Relaxed structures from a DFT study of anatase TiO2; (101) film at -2% biaxial strain

They can include metastable forms, forms that only their symmetry keeps from distorting, and reference structures, such as a clean host or a free molecule. Many lattices were held, and may come from another functional. Learned potentials proposed many of the starting structures, and made any amorphous part.

A crystal, started in the anatase structure (TiO2), relaxed in PBEsol while clamped as a (101) film:
{"group": "C2/m", "cell": {"a": 10.064, "b": 3.694, "c": 3.815, "beta": 110.02}, "sites": [["O", "4i", 0.0834, 0.5, 0.3261], ["O", "4i", 0.1669, 0, 0.8982], ["Ti", "4i", 0.1218, 0.5, 0.8581]]}

A crystal, started in the anatase structure (TiO2), relaxed in r2SCAN+rVV10 while clamped as a (101) film:
{"group": "C2/m", "cell": {"a": 10.044, "b": 3.699, "c": 3.818, "beta": 110.14}, "sites": [["O", "4i", 0.084, 0.5, 0.3272], ["O", "4i", 0.1661, 0, 0.901], ["Ti", "4i", 0.122, 0.5, 0.8581]]}

A crystal, started in the anatase structure (TiO2), relaxed in LDA while clamped as a (101) film:
{"group": "C2/m", "cell": {"a": 9.971, "b": 3.667, "c": 3.783, "beta": 109.93}, "sites": [["O", "4i", 0.0839, 0.5, 0.326], ["O", "4i", 0.1668, 0, 0.8957], ["Ti", "4i", 0.1219, 0.5, 0.858]]}
